Relaxed structures: CuPd(110) on LaAlO3(10−14) (rhombohedral perovskite structure)

The metal film is strained to fit the substrate, and the learned potential PET-MAD placed it. DFT then relaxed the substrate's upper half and the film's two nearest planes, with the rest of the film rigid.

The substrate's slab alone (8 Al, 8 La and 24 O atoms), relaxed in r2SCAN+rVV10:
40
Lattice="-3.0925 4.3695 0 -6.1739 -4.3695 0 0 0 29.0716" pbc="T T F"
O -7.125 -2.988 5.5
O -5.192 0.827 5.5
La -6.18 -1.087 6.442
La -3.085 1.086 6.442
O -1.564 -1.055 6.476
O -7.694 1.06 6.476
Al -6.291 -4.184 6.59
Al -6.043 2.012 6.59
O -3.945 -1.035 7.612
O -2.293 3.178 7.612
O -6.812 -3.35 8.087
O -5.43 1.244 8.087
Al -7.709 -2.17 9.183
La -1.53 -1.082 9.212
O -6.225 -0.996 9.175
Al -4.616 0.005 9.183
O -3.015 1.014 9.175
La -7.708 1.101 9.212
O -3.884 -1.201 10.459
O -2.43 3.291 10.459
O -6.884 -3.141 10.608
O -5.257 1.106 10.608
Al -6.154 -4.348 11.883
La -6.154 -1.075 11.854
O -1.58 -0.988 11.891
O -7.636 1.023 11.891
La -3.065 1.108 11.854
Al -6.152 2.197 11.883
O -3.957 -0.992 12.978
O -2.257 3.152 12.978
O -6.824 -3.308 13.454
O -5.395 1.218 13.454
Al -7.82 -1.987 14.474
Al -4.479 -0.16 14.474
La -1.511 -1.061 14.624
O -6.168 -1.034 14.587
La -7.682 1.111 14.623
O -3.032 1.081 14.588
O -3.645 -1.356 15.565
O -8.67 -0.802 15.565

The strained film alone (12 Cu and 12 Pd atoms), relaxed in r2SCAN+rVV10:
24
Lattice="-3.0925 4.3695 0 -6.1739 -4.3695 0 0 0 29.0716" pbc="T T F"
Pd -6.626 -2.723 17.984
Cu -4.052 -1.995 17.972
Cu -8.172 -0.538 17.972
Pd -5.598 0.19 17.984
Cu -3.025 0.918 17.972
Pd -4.571 3.103 17.984
Cu -6.112 -1.266 19.973
Pd -3.538 -0.538 19.974
Cu -0.965 0.19 19.973
Pd -7.658 0.919 19.974
Cu -5.085 1.647 19.973
Pd -2.511 2.375 19.974
Pd -6.623 -2.722 21.989
Cu -4.05 -1.994 21.989
Cu -8.17 -0.537 21.989
Pd -5.596 0.191 21.989
Cu -3.023 0.919 21.989
Pd -4.569 3.104 21.989
Cu -6.11 -1.265 24.086
Pd -3.536 -0.537 24.086
Cu -0.963 0.191 24.086
Pd -7.656 0.919 24.086
Cu -5.083 1.648 24.086
Pd -2.509 2.376 24.086
